Relaxed point defects in LaCrTeO6 (P-31c)

Each is one defect in a periodic cell, named by the atoms that it adds and removes. Nearby atoms may have rearranged, and its site needn't be the most stable one. Unless it was free, the lattice is the bulk crystal's, which may come from another functional.

One O vacancy (Cr8La8O47Te8), relaxed in r2SCAN+U:
71
Lattice="10.345 0 0 -5.1725 -8.9591 0 0 0 -10.422" pbc="T T T"
La 5.193 -0.054 -10.391
O 1.937 -8.88 -8.86
O -0.995 -7.398 -8.877
O -3.519 -6.251 -8.871
O 1.671 -6.138 -8.869
O -0.758 -4.473 -8.938
O 4.631 -4.472 -8.898
O 1.603 -2.91 -8.927
O 6.82 -2.81 -8.898
O 4.279 -1.741 -8.908
O -0.879 -1.631 -8.9
O 1.924 -0.031 -8.875
O 4.187 -7.288 -8.834
Te -0.022 -3.032 -7.906
Te -2.583 -7.541 -7.786
Te 2.593 -7.426 -7.766
Cr -0.029 -5.999 -7.842
Te 5.243 -3.005 -7.798
Cr 2.619 -1.574 -7.841
Cr 7.797 -1.456 -7.81
Cr 5.204 -5.991 -7.749
O 0.598 -4.471 -6.776
O 3.626 -2.898 -6.754
O 0.987 -1.803 -6.752
O 3.275 -8.889 -6.687
O -4.182 -7.397 -6.695
O 0.988 -7.29 -6.707
O -1.664 -6.228 -6.725
O 3.518 -6.124 -6.672
O 5.934 -4.448 -6.725
O -1.548 -2.787 -6.738
O 6.125 -1.665 -6.733
O 3.249 -0.046 -6.71
La 0.116 -0.253 -5.302
La 0.028 -8.944 -5.19
La -2.507 -4.488 -5.198
La 2.479 -4.397 -5.207
O 4.386 -4.464 -3.757
O -3.283 -8.892 -3.658
O -0.858 -7.23 -3.67
O -3.469 -6.013 -3.671
O -0.53 -4.484 -3.725
O 6.802 -2.792 -3.724
O 1.614 -2.643 -3.727
O 4.149 -1.565 -3.688
O 9.334 -1.637 -3.671
O 1.693 -6.153 -3.615
O 7.115 -0.03 -3.634
Te 5.086 -6.074 -2.746
Cr 5.103 -3.009 -2.666
Cr -2.551 -7.371 -2.589
Te 0.061 -5.927 -2.589
Cr 0.02 -2.95 -2.581
Te 7.733 -1.547 -2.591
Te 2.571 -1.402 -2.586
Cr 2.534 -7.515 -2.451
O 5.676 -4.573 -1.613
O 8.654 -2.879 -1.551
O 3.466 -2.758 -1.554
O -1.896 -8.939 -1.504
O 0.923 -7.26 -1.459
O -4.15 -7.19 -1.473
O -1.531 -6.037 -1.518
O 0.763 -4.474 -1.54
O 6.146 -1.702 -1.517
O 0.97 -1.56 -1.517
O 8.424 -0.102 -1.486
O 3.551 -6.251 -1.383
La 7.558 -4.557 -0.062
La 5.208 -8.813 -0.004
La 2.713 -4.52 -0.021
